Relaxed structures from a DFT study of these cases:
- (dimethylamino)trimethylsilane adsorbed on bare CoSi2(111), ending in a Si-Co-Si trilayer
- the reaction SiMe3(NMe2) → C5H14NSi* + H* (by C-H scission; SiMe3(NMe2) = (dimethylamino)trimethylsilane) on bare CoSi2(111), ending in a Si-Co-Si trilayer
- the reaction SiMe3(NMe2) → SiMe3* + NMe2* (SiMe3(NMe2) = (dimethylamino)trimethylsilane) on bare CoSi2(111), ending in a Si-Co-Si trilayer

They can include metastable forms and reference structures, such as a clean host or a free molecule. Learned potentials proposed many of the starting structures, and made any amorphous part.

A slab (C5Co27H15NSi55), relaxed in r2SCAN+rVV10 with the first 27 atoms held:
103
Lattice="11.2586 0 0 -5.6293 9.7502 0 0 0 27.5" pbc="T T F"
Si 0 0 6
Si 3.753 0 6
Si 7.506 0 6
Si -1.876 3.25 6
Si 1.876 3.25 6
Si 5.629 3.25 6
Si -3.753 6.5 6
Si 0 6.5 6
Si 3.753 6.5 6
Co 0 2.167 6.766
Co 3.753 2.167 6.766
Co 7.506 2.167 6.766
Co -1.876 5.417 6.766
Co 1.876 5.417 6.766
Co 5.629 5.417 6.766
Co -3.753 8.667 6.766
Co 0 8.667 6.766
Co 3.753 8.667 6.766
Si 1.876 1.083 7.532
Si 5.629 1.083 7.532
Si 9.382 1.083 7.532
Si 0 4.333 7.532
Si 3.753 4.333 7.532
Si 7.506 4.333 7.532
Si -1.876 7.584 7.532
Si 1.876 7.584 7.532
Si 5.629 7.584 7.532
Si 0.007 2.166 9.037
Si 3.751 2.166 9.042
Si 7.513 2.16 9.044
Si -1.866 5.411 9.044
Si 1.881 5.409 9.04
Si 5.63 5.414 9.042
Si -3.751 8.669 9.044
Si 3.756 8.666 9.041
Si 0.007 8.662 9.052
Co 1.879 1.083 9.841
Co 5.631 1.078 9.847
Co 9.391 1.081 9.837
Co 0.01 4.329 9.84
Co 3.755 4.329 9.845
Co 7.512 4.327 9.835
Co -1.867 7.582 9.846
Co 1.88 7.576 9.848
Co 5.629 7.584 9.841
Si 0.006 0.002 10.634
Si -1.865 3.246 10.624
Si 1.88 3.245 10.643
Si 5.632 3.249 10.623
Si -3.751 6.497 10.6
Si 0.005 6.497 10.63
Si 3.758 6.494 10.632
Si -1.874 9.748 10.625
Si 1.88 9.746 10.604
Si 1.889 1.081 12.131
Si 9.391 1.071 12.127
Si 0.02 4.334 12.129
Si 3.761 4.327 12.136
Si 7.514 4.326 12.123
Si 5.631 7.576 12.132
Si 5.631 1.07 12.157
Si -1.863 7.583 12.151
Si 1.885 7.57 12.154
Co 0.007 0.006 12.931
Co -1.854 3.24 12.916
Co 1.878 3.24 12.943
Co 5.638 3.245 12.914
Co -3.748 6.49 12.883
Co 0.007 6.525 12.936
Co 3.761 6.491 12.927
Co -1.855 9.736 12.931
Co 1.859 9.726 12.894
Si 7.524 2.174 13.509
Si -1.863 5.403 13.517
Si -3.758 8.661 13.526
Si 3.763 8.669 13.549
Si 0.007 2.164 13.595
Si 3.757 2.17 13.563
Si 1.878 5.404 13.569
Si 5.638 5.413 13.579
Si -0.026 8.666 13.792
H 2.05 7.862 15.573
H 5.681 1.144 15.728
H -2.777 6.963 15.697
H 7.323 0.475 15.794
H 2.866 0.493 15.913
N 0.156 8.773 15.858
C 6.312 0.382 16.186
H 0.793 6.769 16.175
C 1.197 7.777 16.25
H -1.509 6.078 16.55
C -2.185 6.933 16.612
C 3.213 0.255 16.919
Si -1.309 8.518 16.978
H 6.334 0.527 17.269
H 3.69 1.144 17.336
H 1.535 7.974 17.268
H -2.875 6.747 17.443
H 2.332 0.036 17.529
C -0.631 8.359 18.718
H -0.116 7.411 18.88
H 0.029 9.167 19.036
H -1.496 8.373 19.388

A slab (C5Co27H15NSi55), relaxed in r2SCAN+rVV10 with the first 27 atoms held:
103
Lattice="11.2586 0 0 -5.6293 9.7502 0 0 0 27.5" pbc="T T F"
Si 0 0 6
Si 3.753 0 6
Si 7.506 0 6
Si -1.876 3.25 6
Si 1.876 3.25 6
Si 5.629 3.25 6
Si -3.753 6.5 6
Si 0 6.5 6
Si 3.753 6.5 6
Co 0 2.167 6.766
Co 3.753 2.167 6.766
Co 7.506 2.167 6.766
Co -1.876 5.417 6.766
Co 1.876 5.417 6.766
Co 5.629 5.417 6.766
Co -3.753 8.667 6.766
Co 0 8.667 6.766
Co 3.753 8.667 6.766
Si 1.876 1.083 7.532
Si 5.629 1.083 7.532
Si 9.382 1.083 7.532
Si 0 4.333 7.532
Si 3.753 4.333 7.532
Si 7.506 4.333 7.532
Si -1.876 7.584 7.532
Si 1.876 7.584 7.532
Si 5.629 7.584 7.532
Si 3.762 2.167 9.042
Si 7.507 2.165 9.04
Si -1.877 5.411 9.044
Si 1.886 5.414 9.044
Si 5.635 5.411 9.037
Si -3.752 8.665 9.043
Si 0.006 8.668 9.042
Si 3.76 8.666 9.041
Si 0.002 2.162 9.052
Co 1.88 1.084 9.848
Co 5.635 1.083 9.845
Co 9.385 1.084 9.847
Co 0.005 4.326 9.846
Co 3.761 4.331 9.841
Co 7.509 4.327 9.839
Co -1.875 7.582 9.835
Co 1.886 7.585 9.842
Co 5.633 7.579 9.837
Si 7.509 0 10.633
Si -1.871 3.246 10.631
Si 1.882 3.248 10.624
Si 5.635 3.249 10.64
Si 0.005 6.5 10.601
Si 3.762 6.495 10.632
Si 7.507 6.492 10.623
Si -5.626 9.749 10.608
Si -1.869 9.748 10.624
Si 5.641 1.078 12.137
Si 3.764 4.325 12.131
Si 7.517 4.316 12.128
Si -1.866 7.58 12.123
Si 1.891 7.586 12.131
Si 5.635 7.582 12.127
Si 1.885 1.087 12.157
Si 9.39 1.085 12.156
Si 0.012 4.322 12.152
Co 0.008 0.026 12.9
Co -1.842 3.234 12.938
Co 1.87 3.238 12.93
Co 5.638 3.254 12.939
Co 0.007 6.501 12.883
Co 3.771 6.491 12.928
Co 7.504 6.484 12.915
Co -1.868 9.745 12.917
Co 1.883 9.747 12.928
Si -1.882 5.413 13.519
Si 1.886 5.424 13.526
Si -3.742 8.644 13.511
Si 3.767 2.161 13.559
Si 7.507 2.171 13.568
Si 5.635 5.413 13.593
Si 0.004 8.66 13.578
Si 3.763 8.656 13.552
Si 0.022 2.191 13.793
H 9.557 0.796 15.58
H 1.923 1.021 15.725
H -0.076 5.435 15.696
H -5.104 9.681 15.798
N 0.031 1.987 15.857
H 2.766 3.758 15.904
C 0.949 0.855 16.186
H 9.234 2.433 16.174
C 9.908 1.581 16.252
H -1.474 4.778 16.553
C -0.396 4.937 16.611
C 2.385 3.602 16.913
Si 0.543 3.387 16.974
H 1.066 0.767 17.269
H 9.913 1.195 17.272
H 2.914 2.755 17.353
H -0.209 5.626 17.442
H 2.634 4.49 17.501
C 0.07 2.88 18.716
H -1.008 2.904 18.88
H 0.445 1.907 19.035
H 0.513 3.626 19.383

A slab (C5Co27H15NSi55), relaxed in r2SCAN+rVV10 with the first 27 atoms held:
103
Lattice="11.2586 0 0 -5.6293 9.7502 0 0 0 27.5" pbc="T T F"
Si 0 0 6
Si 3.753 0 6
Si 7.506 0 6
Si -1.876 3.25 6
Si 1.876 3.25 6
Si 5.629 3.25 6
Si -3.753 6.5 6
Si 0 6.5 6
Si 3.753 6.5 6
Co 0 2.167 6.766
Co 3.753 2.167 6.766
Co 7.506 2.167 6.766
Co -1.876 5.417 6.766
Co 1.876 5.417 6.766
Co 5.629 5.417 6.766
Co -3.753 8.667 6.766
Co 0 8.667 6.766
Co 3.753 8.667 6.766
Si 1.876 1.083 7.532
Si 5.629 1.083 7.532
Si 9.382 1.083 7.532
Si 0 4.333 7.532
Si 3.753 4.333 7.532
Si 7.506 4.333 7.532
Si -1.876 7.584 7.532
Si 1.876 7.584 7.532
Si 5.629 7.584 7.532
Si 0.003 2.167 9.036
Si 3.756 2.161 9.044
Si 7.518 2.167 9.042
Si -1.871 5.409 9.039
Si 1.876 5.41 9.043
Si 5.638 5.414 9.043
Si -3.746 8.665 9.042
Si 3.761 8.668 9.044
Si 0.004 8.662 9.052
Co 1.877 1.081 9.836
Co 5.639 1.078 9.847
Co 9.39 1.084 9.842
Co 0 4.33 9.84
Co 3.757 4.328 9.835
Co 7.514 4.33 9.846
Co -1.869 7.576 9.847
Co 1.878 7.582 9.846
Co 5.64 7.583 9.842
Si 0.004 0.001 10.634
Si -1.869 3.245 10.645
Si 1.875 3.246 10.624
Si 5.636 3.25 10.622
Si -3.747 6.494 10.633
Si 0.005 6.497 10.632
Si 3.761 6.495 10.604
Si -1.87 9.745 10.599
Si 1.883 9.747 10.625
Si 1.887 1.072 12.127
Si 9.39 1.081 12.131
Si 0.001 4.336 12.129
Si 3.767 4.328 12.123
Si 7.519 4.328 12.137
Si 5.649 7.576 12.133
Si 5.648 1.069 12.159
Si -1.862 7.57 12.156
Si 1.888 7.579 12.15
Co 0.009 0.007 12.931
Co -1.861 3.239 12.945
Co 1.872 3.242 12.916
Co 5.64 3.245 12.914
Co -3.741 6.491 12.929
Co 0.013 6.526 12.939
Co 3.767 6.489 12.889
Co -1.843 9.729 12.889
Co 1.873 9.733 12.929
Si 3.747 2.177 13.505
Si 1.879 5.403 13.526
Si -3.75 8.67 13.547
Si 3.773 8.659 13.528
Si 0.007 2.165 13.595
Si 7.514 2.17 13.564
Si -1.865 5.404 13.572
Si 5.634 5.412 13.58
Si 0.033 8.669 13.792
H -2.039 7.849 15.568
H 5.546 1.154 15.714
H 2.786 6.992 15.71
H 3.914 0.461 15.789
H 8.482 0.452 15.93
N -0.156 8.783 15.855
C 4.928 0.385 16.178
H -0.77 6.772 16.174
C -1.186 7.775 16.246
H 1.52 6.105 16.564
C 2.192 6.963 16.624
C 8.046 0.284 16.915
Si 1.309 8.547 16.978
H 7.541 1.2 17.228
H 4.907 0.536 17.26
H -1.529 7.97 17.263
H 2.88 6.784 17.457
H 8.869 0.106 17.616
C 0.627 8.396 18.718
H 0.099 7.455 18.88
H -0.022 9.213 19.035
H 1.491 8.398 19.389

A slab (C5Co27H15NSi55), relaxed in r2SCAN+rVV10 with the first 27 atoms held:
103
Lattice="11.2586 0 0 -5.6293 9.7502 0 0 0 27.5" pbc="T T F"
Si 0 0 6
Si 3.753 0 6
Si 7.506 0 6
Si -1.876 3.25 6
Si 1.876 3.25 6
Si 5.629 3.25 6
Si -3.753 6.5 6
Si 0 6.5 6
Si 3.753 6.5 6
Co 0 2.167 6.766
Co 3.753 2.167 6.766
Co 7.506 2.167 6.766
Co -1.876 5.417 6.766
Co 1.876 5.417 6.766
Co 5.629 5.417 6.766
Co -3.753 8.667 6.766
Co 0 8.667 6.766
Co 3.753 8.667 6.766
Si 1.876 1.083 7.532
Si 5.629 1.083 7.532
Si 9.382 1.083 7.532
Si 0 4.333 7.532
Si 3.753 4.333 7.532
Si 7.506 4.333 7.532
Si -1.876 7.584 7.532
Si 1.876 7.584 7.532
Si 5.629 7.584 7.532
Si 0.004 2.16 9.036
Si 3.752 2.164 9.044
Si 7.517 2.161 9.044
Si -1.867 5.413 9.044
Si 1.879 5.414 9.041
Si 5.633 5.418 9.042
Si -3.753 8.669 9.042
Si 3.762 8.667 9.04
Si 0.007 8.664 9.052
Co 1.877 1.081 9.841
Co 5.635 1.076 9.846
Co 9.391 1.076 9.84
Co 0.007 4.326 9.837
Co 3.752 4.334 9.842
Co 7.514 4.331 9.836
Co -1.871 7.585 9.847
Co 1.884 7.584 9.848
Co 5.634 7.584 9.845
Si 0.006 0 10.644
Si 3.756 -0.001 10.624
Si -1.867 3.242 10.624
Si 1.878 3.244 10.634
Si 5.633 3.251 10.601
Si -3.751 6.498 10.622
Si 0.006 6.498 10.599
Si 3.761 6.499 10.632
Si 1.882 9.747 10.63
Si 1.885 1.074 12.131
Si 9.391 1.066 12.129
Si 0.015 4.331 12.126
Si 3.76 4.336 12.132
Si 7.515 4.33 12.123
Si 5.638 7.58 12.136
Si 5.637 1.074 12.152
Si -1.865 7.59 12.159
Si 1.893 7.584 12.155
Co 0.01 0.004 12.943
Co -1.857 3.236 12.917
Co 1.875 3.241 12.932
Co 5.64 3.252 12.884
Co -3.744 6.496 12.914
Co 0.012 6.526 12.889
Co 3.764 6.499 12.928
Co -1.853 9.74 12.93
Co 1.858 9.732 12.936
Si 3.756 2.175 13.528
Si 7.524 2.163 13.519
Si -1.875 5.396 13.506
Si 1.88 5.407 13.547
Si 0.005 2.163 13.596
Si 5.637 5.413 13.577
Si -3.753 8.663 13.563
Si 3.765 8.673 13.571
Si -0.012 8.689 13.789
H 1.72 7.288 15.567
H 5.718 2.184 15.713
H -1.904 7.504 15.712
H -0.505 6.417 15.789
H 2.887 0.574 15.92
N -0.016 8.474 15.851
C -0.932 7.34 16.176
C 1.366 8.067 16.245
H 2.039 8.92 16.175
H 7.123 1.503 16.538
C 6.046 1.669 16.616
C 3.263 0.343 16.917
Si 5.104 0.12 16.972
H -1.054 7.25 17.259
H 1.361 7.673 17.262
H -2.903 9.219 17.291
H 5.878 2.345 17.461
H 3.015 1.186 17.569
C -0.048 9.355 18.711
H 1.031 9.38 18.87
H -0.419 8.38 19.028
H 5.141 0.347 19.384

A slab (C5Co27H15NSi55), relaxed in r2SCAN+rVV10 with the first 27 atoms held:
103
Lattice="11.2586 0 0 -5.6293 9.7502 0 0 0 27.5" pbc="T T F"
Si 0 0 6
Si 3.753 0 6
Si 7.506 0 6
Si -1.876 3.25 6
Si 1.876 3.25 6
Si 5.629 3.25 6
Si -3.753 6.5 6
Si 0 6.5 6
Si 3.753 6.5 6
Co 0 2.167 6.766
Co 3.753 2.167 6.766
Co 7.506 2.167 6.766
Co -1.876 5.417 6.766
Co 1.876 5.417 6.766
Co 5.629 5.417 6.766
Co -3.753 8.667 6.766
Co 0 8.667 6.766
Co 3.753 8.667 6.766
Si 1.876 1.083 7.532
Si 5.629 1.083 7.532
Si 9.382 1.083 7.532
Si 0 4.333 7.532
Si 3.753 4.333 7.532
Si 7.506 4.333 7.532
Si -1.876 7.584 7.532
Si 1.876 7.584 7.532
Si 5.629 7.584 7.532
Si 3.749 2.175 9.019
Si 7.514 2.174 9.019
Si -1.884 5.409 9.045
Si 1.893 5.409 9.044
Si 5.63 5.419 9.034
Si -3.76 8.666 9.035
Si 0.004 8.665 9.023
Si 3.764 8.665 9.034
Si 0.003 2.15 9.051
Co 5.633 1.093 9.794
Co -1.874 7.588 9.844
Co 1.881 7.587 9.847
Co 1.902 1.072 9.875
Co 9.363 1.071 9.873
Co 0.006 4.335 9.856
Co 3.764 4.326 9.872
Co 7.5 4.326 9.865
Co 5.631 7.584 9.853
Si -1.866 3.249 10.647
Si -3.749 6.501 10.643
Si 0.004 6.5 10.601
Si 0.003 0.003 10.653
Si 1.874 3.247 10.658
Si 5.633 3.262 10.655
Si 3.755 6.5 10.651
Si -1.861 9.735 10.65
Si 1.868 9.734 10.652
Si 5.633 1.094 11.948
Si -1.9 7.6 12.121
Si 1.912 7.601 12.127
Si 1.939 1.038 12.171
Si 9.333 1.036 12.167
Si 3.785 4.325 12.165
Si 7.485 4.327 12.152
Si 0.008 4.384 12.153
Si 5.631 7.585 12.153
Co 0.004 0.012 12.947
Co -1.847 3.242 12.944
Co -3.751 6.499 12.946
Co 0.003 6.609 12.881
Co 1.859 3.242 12.961
Co 5.636 3.161 13.038
Co 3.758 6.501 12.955
Co -1.68 9.719 13.045
Co 1.687 9.72 13.05
Si -1.875 5.393 13.527
Si 1.878 5.398 13.54
Si 0.002 2.156 13.579
Si 3.661 2.191 13.615
Si 7.609 2.195 13.589
Si 5.634 5.404 13.607
Si -3.744 8.688 13.579
Si 3.743 8.698 13.598
Si 5.641 1.063 14.368
H -0.911 7.852 15.262
H 0.676 7.856 16.032
H 2.64 0.561 16.098
C -0.398 7.936 16.223
H 7.697 1.907 16.324
N 5.711 1.163 16.363
H 5.749 3.278 16.422
H 7.58 0.15 16.46
H 4.127 2.579 16.481
C 7.139 1.091 16.788
C 5.152 2.463 16.831
H -0.692 7.077 16.834
C 2.962 0.17 17.064
Si -0.862 9.493 17.115
H -3.245 9.009 17.244
H 2.698 0.892 17.84
H 7.202 1.183 17.874
H 5.176 2.502 17.924
C -0.313 9.38 18.898
H 0.699 8.988 19.006
H 5.253 0.579 19.434
H -0.987 8.682 19.403

A slab (C5Co27H15NSi55), relaxed in r2SCAN+rVV10 with the first 27 atoms held:
103
Lattice="11.2586 0 0 -5.6293 9.7502 0 0 0 27.5" pbc="T T F"
Si 0 0 6
Si 3.753 0 6
Si 7.506 0 6
Si -1.876 3.25 6
Si 1.876 3.25 6
Si 5.629 3.25 6
Si -3.753 6.5 6
Si 0 6.5 6
Si 3.753 6.5 6
Co 0 2.167 6.766
Co 3.753 2.167 6.766
Co 7.506 2.167 6.766
Co -1.876 5.417 6.766
Co 1.876 5.417 6.766
Co 5.629 5.417 6.766
Co -3.753 8.667 6.766
Co 0 8.667 6.766
Co 3.753 8.667 6.766
Si 1.876 1.083 7.532
Si 5.629 1.083 7.532
Si 9.382 1.083 7.532
Si 0 4.333 7.532
Si 3.753 4.333 7.532
Si 7.506 4.333 7.532
Si -1.876 7.584 7.532
Si 1.876 7.584 7.532
Si 5.629 7.584 7.532
Si -0.001 2.163 9.044
Si 3.759 2.167 9.042
Si 7.512 2.164 9.041
Si 1.885 5.419 9.042
Si 5.629 5.417 9.04
Si -3.755 8.66 9.044
Si 0.01 8.664 9.044
Si 3.757 8.662 9.037
Si -1.873 5.413 9.051
Co 1.877 1.081 9.835
Co 5.639 1.083 9.841
Co 9.384 1.077 9.837
Co 0.004 4.335 9.848
Co 3.757 4.334 9.845
Co 7.507 4.334 9.846
Co -1.872 7.576 9.846
Co 1.884 7.581 9.841
Co 5.629 7.578 9.839
Si 3.757 0 10.6
Si -1.874 3.249 10.603
Si 1.884 3.248 10.623
Si 5.631 3.249 10.631
Si -3.75 6.497 10.627
Si 0.007 6.499 10.625
Si 3.757 6.5 10.643
Si 1.884 9.744 10.635
Si 5.629 9.743 10.623
Si 1.887 1.081 12.123
Si 5.643 1.085 12.132
Si 9.387 1.082 12.127
Si 3.763 4.329 12.137
Si 1.888 7.574 12.132
Si 5.639 7.566 12.128
Si 0.009 4.338 12.158
Si 7.511 4.335 12.154
Si -1.864 7.573 12.151
Co 3.759 0 12.882
Co 1.885 3.246 12.916
Co 5.636 3.248 12.925
Co -1.871 3.277 12.893
Co -3.718 6.482 12.934
Co -0.007 6.489 12.931
Co 3.759 6.503 12.943
Co 1.895 9.741 12.933
Co 5.627 9.736 12.915
Si 0.01 2.146 13.506
Si 7.515 2.156 13.549
Si -3.76 8.663 13.518
Si 0.009 8.675 13.527
Si 3.755 2.161 13.576
Si 1.889 5.411 13.564
Si 5.63 5.422 13.567
Si 3.76 8.662 13.592
Si -1.854 5.44 13.79
H 7.67 4.04 15.566
H 0.037 4.258 15.719
H -1.953 8.688 15.716
H -1.362 3.169 15.794
N -1.853 5.227 15.853
H 0.871 7.051 15.921
C -0.937 4.093 16.181
C 8.022 4.82 16.244
H 7.35 5.673 16.173
H -3.364 8.008 16.531
C -2.288 8.173 16.616
C 0.494 6.844 16.922
Si -1.348 6.623 16.975
H -0.818 4.006 17.264
H 8.027 4.426 17.261
H 1.028 5.977 17.316
H -2.124 8.848 17.464
H 0.743 7.702 17.554
C -1.826 6.108 18.714
H -2.905 6.133 18.873
H -1.454 5.132 19.029
H -1.385 6.85 19.387

A slab (C5Co27H15NSi55), relaxed in r2SCAN+rVV10 with the first 27 atoms held:
103
Lattice="11.2586 0 0 -5.6293 9.7502 0 0 0 27.5" pbc="T T F"
Si 0 0 6
Si 3.753 0 6
Si 7.506 0 6
Si -1.876 3.25 6
Si 1.876 3.25 6
Si 5.629 3.25 6
Si -3.753 6.5 6
Si 0 6.5 6
Si 3.753 6.5 6
Co 0 2.167 6.766
Co 3.753 2.167 6.766
Co 7.506 2.167 6.766
Co -1.876 5.417 6.766
Co 1.876 5.417 6.766
Co 5.629 5.417 6.766
Co -3.753 8.667 6.766
Co 0 8.667 6.766
Co 3.753 8.667 6.766
Si 1.876 1.083 7.532
Si 5.629 1.083 7.532
Si 9.382 1.083 7.532
Si 0 4.333 7.532
Si 3.753 4.333 7.532
Si 7.506 4.333 7.532
Si -1.876 7.584 7.532
Si 1.876 7.584 7.532
Si 5.629 7.584 7.532
Si 0.003 2.166 9.044
Si 3.773 2.159 9.036
Si 7.505 2.166 9.038
Si -1.877 5.416 9.035
Si 1.876 5.418 9.044
Si 5.636 5.409 9.039
Si -3.746 8.668 9.04
Si -0.003 8.668 9.033
Si 3.748 8.668 9.042
Co 1.895 1.087 9.835
Co 5.641 1.075 9.846
Co -0.003 4.334 9.845
Co 3.762 4.324 9.836
Co 7.509 4.334 9.846
Co -1.877 7.582 9.843
Co 5.63 7.579 9.845
Co 9.381 1.081 9.856
Co 1.871 7.59 9.856
Si 0.008 0 10.577
Si 5.638 3.243 10.639
Si 9.381 3.246 10.646
Si 1.878 3.252 10.623
Si -3.75 6.498 10.636
Si -0.004 6.5 10.638
Si 3.752 6.495 10.585
Si -1.864 9.747 10.646
Si 7.513 0.001 10.663
Si 1.918 1.092 12.122
Si 5.635 1.072 12.132
Si -0.002 4.335 12.135
Si 3.767 4.317 12.125
Si 7.512 4.335 12.135
Si -1.894 7.572 12.123
Si 9.364 1.059 12.171
Si 1.873 7.592 12.152
Si 5.629 7.592 12.155
Co 0.034 0.02 12.838
Co -1.873 3.244 12.945
Co 5.629 3.231 12.941
Co 1.89 3.251 12.919
Co -0.01 6.512 12.938
Co 3.746 6.496 12.856
Co 7.496 6.501 12.94
Co -1.855 9.747 12.953
Co 1.871 9.747 13.009
Si 0.017 2.183 13.544
Si 1.865 5.41 13.524
Si 5.627 5.397 13.548
Si 3.75 2.164 13.602
Si 7.507 2.203 13.567
Si -1.882 5.411 13.594
Si -3.74 8.678 13.553
Si -0.025 8.651 13.6
Si 3.797 8.676 13.664
H 1.32 9.324 14.435
C 4.173 8.613 15.655
H 4.805 7.729 15.75
H 4.787 9.503 15.819
H 8.043 0.779 16.002
H 3.524 5.495 15.973
H 0.519 6.516 16.232
N 3.051 8.59 16.516
C 8.192 0.155 16.89
C 3.583 5.74 17.036
C 0.727 6.885 17.238
H 4.637 5.882 17.289
H 7.232 0.08 17.403
H 0.125 7.786 17.387
H 8.9 0.677 17.548
Si 2.544 7.217 17.489
H 3.227 4.866 17.589
H 0.376 6.136 17.954
C 2.83 7.66 19.286
H 3.881 7.893 19.471
H 2.237 8.523 19.597
H 2.554 6.824 19.934
